Relaxed point defects in Mg2SnO4 (Pnma)

Each is one defect in a periodic cell, named by the atoms that it adds and removes. Nearby atoms may have rearranged, and its site needn't be the most stable one. Unless it was free, the lattice is the bulk crystal's, which may come from another functional.

Sn in place of one O atom (Mg32O63Sn17, charge +5, atomic moments summing to 0.7 μB), loosely relaxed in r2SCAN:
112
Lattice="10.2731 -6.1042 0 -10.2731 -6.1042 0 0 -6.1042 -10.4061" pbc="T T T"
Mg -2.872 -13.851 -10.334
Mg 7.401 -13.619 -10.335
Sn 6.08 -10.683 -10.179
O -0.922 -13.756 -9.562
O -0.922 -7.612 -9.562
O -0.998 -16.788 -9.457
O -3.266 -12.138 -9.202
O 4.356 -10.685 -9.169
O -3.263 -9.227 -9.202
O -3.541 -15.274 -9.075
O 1.713 -12.224 -9.118
O 6.732 -12.197 -9.075
O 1.714 -9.149 -9.119
O -0.74 -10.685 -9.019
O 1.701 -15.477 -8.728
O -8.575 -12.001 -8.724
O 4.224 -13.906 -8.636
O -6.049 -13.566 -8.636
Sn 1.063 -10.686 -8.074
Sn -10.068 -10.686 -7.916
Mg 7.742 -10.685 -7.935
Mg 2.295 -13.651 -7.83
Mg -4.559 -12.494 -7.762
Mg 5.024 -12.166 -7.802
Mg 5.024 -9.202 -7.802
Mg -4.559 -8.873 -7.765
Mg 2.293 -7.722 -7.832
Mg -2.281 -10.684 -7.675
Sn -0.957 -13.662 -7.638
Sn -7.24 -10.686 -7.636
Sn -0.958 -7.708 -7.639
O -1.225 -15.503 -6.938
O -4.226 -10.683 -6.931
O 6.047 -10.684 -6.886
O -1.226 -5.867 -6.938
O 0.722 -13.607 -6.572
O 0.722 -7.763 -6.573
O -1.888 -12.342 -6.525
O 3.354 -12.242 -6.544
O 3.353 -9.126 -6.545
O -1.886 -9.028 -6.524
O 5.844 -7.783 -6.334
O -4.429 -7.483 -6.335
O 0.841 -10.685 -6.161
O -6.727 -9.242 -6.246
O 3.552 -6.018 -6.243
O 1.26 -4.581 -6.229
Sn 4.081 -7.731 -5.365
Sn -6.191 -7.533 -5.364
Mg 2.759 -10.684 -5.288
Mg -0.007 -12.215 -5.175
Mg -0.009 -9.154 -5.176
Mg -10.076 -9.121 -5.237
Mg 0.198 -6.145 -5.239
Mg -2.872 -7.711 -5.073
Mg 7.401 -7.549 -5.072
Sn -4.197 -10.681 -4.966
Sn 6.137 -10.681 -4.968
Mg 2.841 -4.579 -4.828
O -0.963 -13.811 -4.365
O -0.963 -7.556 -4.365
O 1.759 -12.21 -3.951
O 4.409 -10.68 -4.012
O 1.758 -9.157 -3.952
O -3.433 -12.163 -3.91
O -3.432 -9.2 -3.909
O 6.92 -9.188 -3.927
O -3.355 -6.071 -3.927
O -0.648 -4.581 -3.946
O -5.805 -10.68 -3.812
O -0.686 -10.684 -3.809
O -8.528 -9.204 -3.838
O 1.747 -6.06 -3.839
O 4.21 -7.665 -3.453
O -6.064 -7.594 -3.453
Sn 1.095 -10.684 -2.902
Mg -2.327 -4.578 -2.856
Sn 0.961 -4.582 -2.782
Mg -2.361 -10.684 -2.605
Mg -7.976 -7.64 -2.623
Mg 2.297 -7.625 -2.623
Mg 5.145 -9.183 -2.482
Mg -5.132 -9.135 -2.548
Mg -5.128 -6.074 -2.484
Mg 5.14 -6.122 -2.549
Sn 9.097 -7.723 -2.444
Sn -1.177 -7.539 -2.443
O -4.205 -10.681 -1.676
O -4.132 -4.577 -1.644
O 0.581 -7.635 -1.493
O 0.582 -1.522 -1.492
O -1.885 -9.032 -1.386
O 8.389 -6.23 -1.386
O -1.697 -5.944 -1.312
O -1.695 -3.214 -1.313
O 3.336 -9.16 -1.192
O -4.457 -7.617 -1.167
O 5.813 -7.639 -1.166
O 3.397 -6.157 -1.245
O -6.932 -6.088 -1.191
O 3.396 -2.99 -1.243
O 0.819 -10.683 -0.987
O 0.947 -4.579 -0.869
Mg -0.224 -12.18 -0.207
Mg 2.575 -10.677 -0.163
Mg -0.227 -9.187 -0.209
Sn 4.091 -7.653 -0.17
Sn -6.18 -7.597 -0.171
Sn -2.897 -4.579 -0.116
Mg 2.832 -4.574 -0.099
Mg 0.113 -6.187 -0.048
Mg 0.113 -2.972 -0.049

Sn in place of one Mg atom (Mg31O64Sn17, charge +2), loosely relaxed in r2SCAN:
112
Lattice="10.2731 -6.1042 0 -10.2731 -6.1042 0 0 -6.1042 -10.4061" pbc="T T T"
Mg -0.021 -12.211 -10.391
Mg -0.022 -9.156 -10.389
Mg -2.837 -13.734 -10.324
Mg 7.437 -13.733 -10.323
Sn -4.015 -10.682 -10.168
Sn 6.26 -10.681 -10.18
O -0.928 -13.738 -9.485
O -0.927 -7.627 -9.484
O 4.48 -10.682 -9.26
O 1.759 -12.188 -9.154
O -5.785 -10.682 -9.228
O 1.759 -9.178 -9.152
O -3.384 -15.276 -9.074
O 1.76 -15.269 -9.134
O -8.514 -12.201 -9.135
O -3.358 -12.185 -9.062
O 6.889 -12.191 -9.073
O -3.357 -9.179 -9.062
O -0.704 -16.788 -9.003
O -0.667 -10.685 -8.967
O 4.193 -13.756 -8.705
O 4.193 -7.607 -8.706
Sn -9.22 -10.683 -8.109
Sn 1.111 -10.684 -8.055
Mg 2.27 -13.699 -7.899
Mg 2.271 -7.667 -7.899
Mg -5.08 -12.219 -7.82
Mg 5.131 -12.192 -7.849
Mg 5.133 -9.168 -7.848
Mg -5.078 -9.14 -7.819
Mg -2.298 -10.679 -7.749
Mg 7.937 -10.68 -7.749
Sn -1.136 -13.717 -7.57
Sn -1.133 -7.639 -7.569
O -4.224 -10.68 -6.866
O 6.041 -10.68 -6.89
O 0.645 -13.754 -6.642
O 3.345 -12.218 -6.58
O 3.347 -9.141 -6.578
O 0.647 -7.606 -6.64
O -1.784 -9.137 -6.452
O 8.512 -9.146 -6.483
O -1.759 -6.107 -6.481
O -1.786 -12.222 -6.45
O -6.859 -9.14 -6.415
O -4.456 -7.608 -6.394
O 5.818 -7.644 -6.394
O 3.413 -6.111 -6.42
O 0.968 -4.575 -6.151
O 0.913 -10.681 -6.136
Sn 4.087 -7.738 -5.433
Sn -6.185 -7.512 -5.431
Mg 2.804 -10.68 -5.294
Mg 0.001 -12.21 -5.199
Sn -7.416 -10.68 -5.181
Mg 0.001 -9.155 -5.199
Mg 10.205 -9.154 -5.244
Mg -0.061 -6.107 -5.241
Mg -2.819 -7.615 -5.132
Mg 7.453 -7.648 -5.131
Sn -3.869 -10.687 -4.974
Sn 6.257 -10.685 -4.975
O -0.914 -13.749 -4.28
O -0.913 -7.617 -4.28
O -5.726 -10.686 -4.058
O 4.466 -10.686 -4.078
O -3.355 -12.213 -3.853
O 1.777 -12.2 -3.947
O -8.467 -9.274 -3.946
O -3.356 -9.157 -3.857
O 1.777 -9.167 -3.946
O 6.885 -9.173 -3.872
O -3.387 -6.091 -3.871
O 1.802 -5.987 -3.949
O -0.652 -10.683 -3.763
O -0.693 -4.577 -3.813
O -6.058 -7.65 -3.522
O 4.214 -7.612 -3.522
Sn 1.132 -10.684 -2.85
Sn 0.992 -4.579 -2.779
Mg -7.95 -7.619 -2.656
Mg 2.323 -7.646 -2.654
Mg 5.126 -9.158 -2.586
Mg -5.079 -9.122 -2.568
Mg -5.147 -6.103 -2.586
Mg 5.19 -6.137 -2.568
Mg -2.268 -10.685 -2.49
Mg -2.349 -4.579 -2.528
Sn -1.141 -7.628 -2.364
Sn 9.133 -7.636 -2.364
O -4.194 -10.682 -1.693
O -4.235 -4.578 -1.677
O 0.653 -7.586 -1.472
O 0.653 -1.574 -1.473
O -1.763 -9.132 -1.256
O 3.364 -9.127 -1.337
O -6.909 -6.133 -1.339
O -1.767 -6.105 -1.276
O 3.377 -6.129 -1.345
O 8.511 -6.131 -1.255
O -1.767 -3.054 -1.276
O 3.378 -3.027 -1.345
O -4.48 -7.623 -1.153
O 5.793 -7.636 -1.152
O 0.927 -10.683 -0.93
O 0.916 -4.579 -0.878
Sn -6.258 -7.633 -0.226
Sn 4.015 -7.627 -0.225
Mg -7.423 -4.578 -0.084
Mg 2.844 -4.578 -0.085
Mg -0.005 -9.143 -0.03
Mg 10.269 -6.12 -0.031
